Relaxed structures: amorphous Ag24S76

A learned potential made each cell by melting and quenching, and DFT then relaxed it at 0 K.

A cell of the glass, with its volume free (Ag24S76), relaxed in r2SCAN+rVV10:
100
Lattice="13.0727 0 0 0 13.0727 0 0 0 13.0727" pbc="T T T"
Ag 9.987 7.261 0.173
S 6.437 6.557 0.449
Ag 0.763 7.393 0.527
Ag 2.485 0.621 0.613
S 9.264 3.408 0.626
S 7.781 10.611 0.819
S 1.433 11.384 1.036
S 3.828 3.914 1.287
Ag 12.091 5.097 1.374
S 4.831 0.711 1.546
S 12.292 2.555 1.639
S 9.444 5.228 1.586
S 2.698 8.228 1.787
S 9.519 11.052 1.904
S 12.792 12.092 1.93
S 7.329 7.556 2.016
S 6.591 9.489 2.017
S 0.988 1.938 2.535
S 4.541 5.505 2.498
S 11.824 7.875 2.539
Ag 2.918 10.885 3.049
S 4.912 12.351 2.959
S 2.932 6.593 3.059
S 8.196 2.229 3.359
Ag 12.133 10.162 3.432
S 0.343 0.248 3.499
Ag 10.729 2.212 3.646
S 8.828 11.813 3.661
Ag 8.603 4.571 3.971
S 12.962 5.104 4.051
S 12.854 7.197 4.221
S 4.036 2.966 4.572
S 4.456 9.423 4.813
S 8.735 10.151 4.877
S 1.217 10.284 4.944
S 7.292 1.628 5.061
S 11.513 4.306 5.228
S 6.029 8.111 5.24
Ag 2.077 4.307 5.264
S 8.679 6.543 5.334
S 3.655 1.26 5.583
Ag 6.215 3.89 5.662
S 5.112 6.325 5.652
S 10.626 9.983 5.707
S 10.581 0.957 5.862
Ag 11.065 7.356 6.019
S 4.671 11.013 6.097
Ag 1.348 8.244 6.305
S 8.725 0.682 6.417
S 0.682 2.25 6.399
S 1.505 11.724 6.426
S 2.221 6.08 7.011
S 2.434 1.648 7.237
S 8.027 5.964 7.22
Ag 12.592 4.077 7.533
S 4.189 6.43 7.488
S 3.147 10.929 7.463
S 10.537 10.372 7.744
S 8.967 4.327 7.781
S 5.282 3.594 8.059
Ag 12.93 11.078 8.178
S 7.349 9.491 8.348
S 5.673 1.623 8.383
S 7.007 11.472 8.43
S 10.554 7.141 8.51
S 10.823 5.204 8.833
S 0.534 8.666 8.909
Ag 8.127 1.705 9.032
Ag 10.528 12.503 9.026
S 10.706 1.932 9.1
S 5.899 8.616 9.536
S 0.928 4.67 9.554
Ag 2.796 3.017 9.693
S 2.37 8.412 9.673
S 1.25 0.104 10.075
S 4.614 1.236 10.071
S 8.07 12.242 10.064
Ag 5.281 4.41 10.495
Ag 11.607 8.273 10.512
S 12.736 11.999 10.635
Ag 3.365 12.011 10.686
S 7.584 3.622 10.856
S 10.471 2.351 11.094
Ag 9.538 10.605 11.063
S 13.06 4.318 11.294
S 2.629 9.616 11.274
S 6.695 8.84 11.406
S 3.596 5.788 11.537
S 1.446 1.509 11.604
S 7.585 7.001 11.86
S 12.371 6.116 12.076
S 9.93 0.749 12.159
Ag 0.265 9.909 12.261
S 5.058 11.426 12.313
S 10.925 9.427 12.597
Ag 12.323 0.734 12.782
S 7.435 3.07 12.812
Ag 4.164 8.066 12.778
S 5.879 0.075 12.884
S 2.593 4.75 13.013

A cell of the glass, with its volume free (Ag24S76), relaxed in r2SCAN+rVV10:
100
Lattice="13.0386 0 0 0 13.0386 0 0 0 13.0386" pbc="T T T"
S 4.179 11.685 0.081
Ag 12.03 6.572 0.219
S 5.463 2.771 0.394
Ag 6.007 0.287 0.594
S 7.93 5.683 0.639
S 12.643 0.869 0.814
S 9.513 1.647 0.866
S 1.503 6.548 0.936
S 11.362 2.383 1.048
S 2.673 12.749 1.025
Ag 11.212 12.015 1.377
S 2.653 5.005 1.781
S 1.761 3.223 1.905
S 9.126 10.749 1.944
S 5.347 3.239 2.392
S 10.806 5.583 2.454
S 8.735 5.844 2.505
S 9.964 9.015 2.606
Ag 0.153 7.408 2.847
Ag 3.015 8.214 2.771
S 11.907 9.483 2.823
S 2.775 12.168 2.967
S 6.515 0.302 3.099
S 1.79 10.328 3.13
S 5.173 6.857 3.161
S 6.942 2.328 3.277
S 6.611 8.305 3.339
Ag 11.247 3.304 3.507
S 5.645 10.077 3.556
Ag 8.744 12.538 3.747
S 0.872 3.096 3.794
S 12.032 12.679 3.874
S 10.646 1.01 4.448
Ag 1.214 0.752 4.485
S 1.736 6.609 4.683
Ag 11.272 6.603 4.832
Ag 4.891 12.71 4.932
Ag 12.248 10.419 5.149
S 5.091 6.41 5.277
S 9.142 8.292 5.448
S 4.597 4.517 5.532
S 4.992 10.264 5.512
Ag 2.386 10.268 5.62
S 10.15 4.41 5.748
S 8.182 4.948 5.741
Ag 1.938 4.226 5.822
Ag 6.535 2.988 5.951
S 8.587 11.496 6.032
S 1.501 7.867 6.273
S 9.827 9.945 6.325
S 4.509 1.515 6.449
S 12.501 8.135 6.405
S 12.957 2.85 6.692
S 1.66 12.527 6.666
Ag 10.72 1.64 6.883
S 8.197 1.598 7.227
S 12.763 11.966 7.176
Ag 8.076 6.879 7.263
Ag 6.575 10.941 7.425
Ag 11.765 4.761 7.704
S 2.325 5.264 8.268
S 4.838 0.825 8.359
Ag 1.192 1.647 8.397
S 4.477 11.879 8.438
S 5.148 7.727 8.464
S 6.995 8.628 8.588
S 8.149 3.061 8.68
S 3.159 3.343 8.878
S 5.558 5.8 8.895
S 10.361 6.405 8.858
S 12.768 11.339 9.096
S 0.595 5.616 9.215
S 0.691 9.406 9.17
S 8.236 11.823 9.195
S 11.191 2.001 9.319
S 9.373 10.293 9.686
Ag 11.744 8.008 10.059
S 8.012 2.105 10.441
S 9.639 5.242 10.391
S 2.247 9.562 10.435
S 1.412 0.484 10.56
S 10.003 1.1 10.602
Ag 12.886 3.547 10.552
S 6.79 12.042 10.752
Ag 3.495 12.108 10.78
S 3.411 3.163 10.863
S 5.752 5.591 10.999
S 5.643 8.918 11.645
S 1.681 2.187 11.656
S 11.039 4.782 11.76
S 3.98 6.021 11.807
S 11.326 8.878 12.316
Ag 9.466 10.595 12.292
S 8.01 12.614 12.27
S 12.744 10.438 12.408
S 8.477 7.336 12.508
S 1.475 9.529 12.463
S 4.182 8.011 12.675
Ag 7.862 3.201 12.86
S 7.251 8.908 12.944

A cell of the glass, with its volume free (Ag24S76), relaxed in r2SCAN+rVV10:
100
Lattice="12.9854 0 0 0 12.9854 0 0 0 12.9854" pbc="T T T"
S 11.489 1.629 0.009
S 0.152 4.485 0.027
S 8.612 9.527 0.119
S 7.126 12.469 0.149
S 9.368 4.698 0.287
S 5.604 7.892 0.335
S 1.407 8.518 0.253
S 4.407 2.978 0.489
Ag 4.199 9.994 0.518
S 7.621 1.361 0.569
S 11.548 7.388 0.575
S 8.883 11.41 0.671
S 9.879 6.23 1.501
S 4.812 6.521 1.678
Ag 1.691 1.4 1.789
S 1.591 7.199 1.814
Ag 7.851 7.778 1.847
S 11.985 10.656 1.842
Ag 10.849 2.57 2.277
Ag 12.578 5.261 2.372
S 2.936 11.309 2.466
S 7.014 3.904 2.673
S 3.451 7.547 2.737
Ag 8.419 1.219 2.892
S 11.953 12.488 2.851
S 3.518 0.239 2.982
S 6.046 11.178 3.142
S 0.275 2.975 3.23
S 6.255 9.192 3.445
Ag 0.52 9.17 3.465
S 7.59 5.61 3.674
S 4.035 3.798 3.767
S 5.827 2.775 3.903
S 9.666 8.71 4.054
S 7.722 12.078 4.112
S 2.488 10.437 4.289
S 9.731 2.611 4.525
S 11.952 6.168 4.622
S 11.532 8.195 4.678
Ag 0.682 12.197 4.677
Ag 10.747 11.781 4.805
Ag 9.779 5.077 4.994
S 12.935 2.928 5.238
S 4.039 5.037 5.363
S 6.101 8.713 5.438
Ag 4.189 0.01 5.461
S 11.257 1.764 5.618
Ag 6.281 5.879 5.802
S 6.888 12.895 5.828
S 1.406 7.328 6.175
Ag 8.448 9.333 6.234
S 2.874 2.049 6.8
S 8.529 6.353 6.825
Ag 5.885 10.799 6.836
Ag 2.261 4.506 6.996
S 3.08 8.1 6.955
S 9.949 11.218 6.999
S 0.646 12.535 7.207
S 7.87 2.658 7.353
S 11.6 10.123 7.669
S 2.039 10.917 7.796
S 3.818 11.875 7.86
S 1.348 1.241 7.99
S 5.588 6.419 8.166
S 3.597 6.495 8.243
S 11.568 6.8 8.191
S 0.383 7.496 8.165
S 6.204 1.676 8.276
S 11.836 4.576 8.639
S 8.893 3.683 8.722
S 7.448 9.318 8.696
S 8.499 5.778 8.762
Ag 4.007 3.047 8.855
S 0.797 4.355 9.033
Ag 9.247 12.761 9.115
S 11.122 1.241 9.682
S 11.771 10.439 9.663
S 5.119 9.198 9.868
S 8.172 10.644 9.949
S 6.907 0.958 10.054
Ag 1.252 9.778 10.093
Ag 4.5 12.703 10.213
S 4.863 4.558 10.669
S 2.927 1.547 10.841
Ag 5.437 6.978 10.915
Ag 1.146 5.754 11.004
Ag 9.981 9.25 10.993
S 5.536 10.64 11.102
Ag 11.122 4.767 11.194
S 10.438 2.252 11.277
Ag 7.039 2.98 11.478
S 2.298 7.786 11.521
S 11.394 7.281 11.563
S 2.514 11.185 11.903
S 3.576 4.331 12.269
S 7.662 5.225 12.255
S 3.685 1.086 12.638
S 0.942 12.269 12.603
S 0.418 2.503 12.777
S 12.218 11.174 12.829

A cell of the glass, with its volume free (Ag24S76), relaxed in r2SCAN+rVV10:
100
Lattice="13.0455 0 0 0 13.0455 0 0 0 13.0455" pbc="T T T"
S 9.587 0.41 0.094
Ag 9.264 10.862 0.1
Ag 2.789 10.211 0.509
S 12.006 10.435 0.452
S 6.755 9.923 0.561
Ag 6.799 12.344 0.689
S 9.357 4.015 0.796
Ag 3.247 7.267 0.816
S 1.125 12.407 0.768
Ag 6.102 5.419 1.372
S 2.41 0.588 1.707
Ag 5.701 2.641 1.938
S 12.504 6.378 2.094
S 10.046 13.041 2.112
Ag 8.821 7.249 2.2
S 4.04 12.378 2.153
S 8.335 4.843 2.375
Ag 0.251 8.884 2.442
S 2.72 8.873 2.626
S 9.443 9.582 2.582
S 6.39 9.807 2.564
S 1.055 5.479 2.948
S 6.927 0.631 3.07
S 8.889 1.304 3.16
S 0.412 3.367 3.244
S 4.343 4.305 3.189
S 6.532 7.886 3.211
S 11.473 3.386 3.274
S 11.2 9.821 3.416
Ag 4.052 6.847 3.497
Ag 10.831 5.929 3.9
S 4.06 11.901 4.104
Ag 1.84 10.319 4.439
S 0.84 12.536 4.857
S 3.262 1.892 5.045
S 4.34 3.566 5.123
Ag 7.898 9.134 5.133
S 7.968 3.466 5.206
S 11.857 12.382 5.206
Ag 6.068 12.967 5.322
Ag 0.464 6.453 5.485
S 9.835 7.44 5.573
S 8.338 11.565 5.58
Ag 1.092 2.814 5.672
Ag 10.367 3.758 5.655
S 10.928 9.137 5.737
S 3.031 6.684 5.871
S 4.784 9.449 6.037
S 12.888 8.834 6.089
S 11.194 0.935 6.312
S 7.559 1.936 6.445
S 12.591 4.412 6.609
S 3.026 8.613 6.635
S 6.529 6.767 6.907
Ag 2.163 12.046 6.978
S 6.3 8.777 7.305
S 4.754 12.952 7.473
S 8.824 11.252 7.552
S 1.35 1.403 7.703
Ag 1.809 5.263 7.737
S 9.371 4.956 7.86
S 11.272 0.407 8.27
S 6.957 2.782 8.252
S 5.258 5.91 8.259
Ag 3.887 1.923 8.579
Ag 12.86 9.538 8.558
S 7.864 12.598 8.721
S 9.316 8.217 8.826
S 8.846 3.267 8.913
S 5.897 11.897 8.863
S 12.934 1.532 9.047
Ag 12.376 4.239 9.07
S 10.23 6.42 9.119
S 0.553 7.133 9.229
S 1.95 10.849 9.193
S 3.324 4.169 9.343
S 3.51 9.618 9.788
S 6.463 5.676 9.956
S 11.521 10.941 10.238
S 8.225 8.713 10.5
S 1.97 7.149 10.619
S 1.895 3.73 10.781
S 3.038 0.777 10.908
S 11.405 4.07 11.307
Ag 5.211 12.55 11.335
S 5.733 6.858 11.423
Ag 1.426 12.086 11.397
S 7.499 2.358 11.567
S 4.276 10.179 11.573
S 12.782 10.261 11.656
S 9.78 8.702 11.896
S 11.367 0.791 12.02
S 2.885 2.469 12.033
S 7.959 4.168 12.295
S 12.242 2.558 12.445
S 1.105 7.505 12.397
S 4.508 5.627 12.59
Ag 12.206 5.942 12.654
S 6.081 1.453 12.79
S 9.747 6.987 12.94

A cell of the glass, with its volume free (Ag24S76), relaxed in r2SCAN+rVV10:
100
Lattice="13.041 0 0 0 13.041 0 0 0 13.041" pbc="T T T"
S 7.693 3.652 0.044
S 10.25 9.263 0.03
S 2.848 11.5 0.272
Ag 7.075 7.324 0.399
Ag 4.258 8.14 0.738
Ag 9.991 0.821 0.927
Ag 2.172 3.735 0.889
S 7.586 0.151 0.965
S 0.324 7.382 1.304
Ag 6.875 10.802 1.292
S 4.605 3.681 1.384
S 7.817 4.886 1.616
Ag 10.382 6.034 1.674
S 9.839 8.6 1.937
S 11.356 11.98 1.916
S 7.8 8.757 2.207
S 1.206 5.828 2.34
Ag 5.195 5.938 2.33
S 6.76 1.004 2.661
S 11.611 4.131 2.727
S 12.825 13.026 2.675
S 4.832 11.133 2.788
S 10.427 2.52 2.901
S 4.102 9.225 2.952
S 3.14 1.151 3.188
S 1.294 11.56 3.182
S 2.059 2.842 3.493
S 2.766 6.519 3.456
Ag 8.167 3.28 3.667
S 7.283 12.822 4.225
S 11.686 8.792 4.333
Ag 2.05 8.92 4.292
S 8.281 6.092 4.446
S 6.344 6.942 4.44
S 2.276 12.775 4.478
S 10.301 11.872 4.57
Ag 3.583 4.398 4.784
S 11.911 4.693 4.91
S 8.974 0.494 5.108
S 5.329 2.524 5.178
Ag 4.895 11.683 5.183
S 9.886 8.919 5.33
S 11.963 12.419 5.385
S 11.721 2.919 5.829
S 0.093 8.741 5.778
S 5.182 6.092 5.866
S 7.105 3.067 5.988
S 9.255 7.071 5.956
S 6.491 9.87 6.02
S 0.486 2.24 6.578
S 4.182 1.577 6.683
S 1.952 5.433 6.718
S 5.353 0.004 7.219
Ag 12.341 10.66 7.266
S 2.566 10.831 7.289
S 3.128 8.921 7.359
S 5.65 8.899 7.465
Ag 7.825 0.969 7.615
Ag 6.836 5.109 7.628
Ag 12.786 5.679 7.649
S 9.611 4.614 7.74
S 8.88 11.471 7.772
S 3.214 5.785 8.251
S 0.345 2.763 8.599
S 10.646 6.165 8.638
S 11.786 12.531 8.867
S 3.646 3.772 8.971
Ag 1.161 0.46 9.051
S 9.048 3.204 9.103
Ag 1.595 7.676 9.079
S 12.481 8.905 9.15
S 2.685 11.614 9.158
Ag 11.114 1.914 9.472
S 5.563 3.665 9.475
S 7.324 6.726 9.537
S 8.541 10.693 9.527
Ag 6.019 9.842 9.678
Ag 4.981 12.66 9.696
S 7.282 0.736 10.208
S 5.464 7.207 10.254
Ag 12.426 6.097 10.532
S 12.988 10.135 10.734
S 11.53 11.528 10.66
Ag 2.26 3.266 10.972
Ag 8.437 4.895 10.983
S 8.386 12.289 10.986
S 3.431 1.067 11.405
S 1.719 6.508 11.378
S 5.714 10.966 11.826
S 10.634 2.144 11.939
S 9.334 7.873 11.87
S 3.839 10.133 12.099
S 1.927 12.83 12.1
S 10.404 6.128 12.162
S 5.199 6.465 12.156
S 0.31 3.83 12.31
Ag 5.642 0.709 12.526
S 12.509 1.977 12.627
S 5.541 3.334 12.685
S 1.576 7.948 12.829

A cell of the glass, with its volume free (Ag24S76), relaxed in r2SCAN+rVV10:
100
Lattice="12.9935 0 0 0 12.9935 0 0 0 12.9935" pbc="T T T"
S 2.112 9.217 0.029
S 3.934 1.156 0.081
S 0.176 7.105 0.219
S 7.942 12.023 0.174
S 0.219 1.873 0.351
S 9.885 1.573 0.478
S 5.112 10.397 0.473
S 8.329 8.062 0.825
S 3.162 10.813 0.815
S 5.423 2.062 1.053
Ag 9.41 5.705 1.075
S 9.001 3.191 1.381
S 9.866 9.371 1.403
Ag 4.896 4.505 1.508
S 2.265 3.711 2.005
Ag 6.11 8.579 2.035
S 12.741 10.703 2.009
Ag 6.349 12.214 2.086
S 4.204 6.922 2.201
S 12.235 4.578 2.255
Ag 11.986 8.364 2.505
S 7.089 4.842 2.759
S 9.142 10.64 2.835
S 1.809 1.901 2.864
S 1.164 5.115 2.965
S 11.098 6.042 3.095
Ag 2.72 10.482 3.506
S 12.287 11.851 3.544
S 7.152 0.957 3.724
S 7.123 6.677 3.713
S 1.208 8.323 3.739
S 5.221 10.549 3.701
Ag 9.366 3.272 3.876
S 3.838 6.985 4.143
S 3.181 1.704 4.498
Ag 6.319 3.219 4.507
S 8.657 9.445 4.474
S 0.949 11.837 4.824
S 8.287 0.117 5.149
S 3.652 3.575 5.122
S 5.785 6.779 5.177
S 10.024 1.17 5.311
S 10.307 8.665 5.318
S 12.695 3.267 5.612
S 9.351 4.958 5.701
S 0.933 8.438 5.725
S 5.726 10.53 5.718
Ag 0.78 1.029 5.881
Ag 1.623 4.881 6.033
S 12.971 6.772 6.343
S 5.482 0.699 6.815
S 4.075 10.627 6.798
S 6.561 3.528 6.917
S 10.813 9.877 6.94
S 3.571 7.703 7.103
Ag 12.871 11.503 7.108
S 8.466 4.127 7.27
S 11.91 3.606 7.42
S 3.839 12.797 7.417
Ag 3.638 3.053 7.626
Ag 9.754 1.904 7.695
S 3.113 5.958 7.868
S 1.56 1.646 8.223
S 7.287 6.869 8.184
Ag 11.87 7.908 8.323
Ag 8.939 10.659 8.285
S 6.627 8.767 8.397
S 6.837 0.887 8.499
S 11.154 12.871 8.543
S 0.341 3.101 8.914
Ag 1.541 8.624 9.141
S 1.417 10.985 9.105
S 7.08 12.006 9.169
S 8.999 6.685 9.338
S 1.879 6.287 9.504
Ag 3.805 10.384 9.62
S 9.676 2.672 10.052
S 12.116 0.384 10.194
S 3.945 3.263 10.191
S 5.712 8.911 10.277
Ag 2.347 12.897 10.45
S 8.029 3.679 10.603
S 5.128 5.028 10.552
S 11.347 8.769 10.612
S 9.873 10.142 10.651
S 11.994 5.125 10.957
S 8.433 5.687 11.04
Ag 3.386 7.963 11.219
S 4.605 0.586 11.266
S 2.406 3.188 11.41
Ag 0.392 9.928 11.413
Ag 6.043 11.495 11.395
Ag 7.827 9.049 11.605
Ag 11.555 2.716 11.712
S 11.917 12.109 11.991
S 8.536 0.682 12.172
Ag 1.848 5.565 12.169
S 4.491 5.786 12.266
S 11.49 6.501 12.285
S 0.656 0.022 12.672
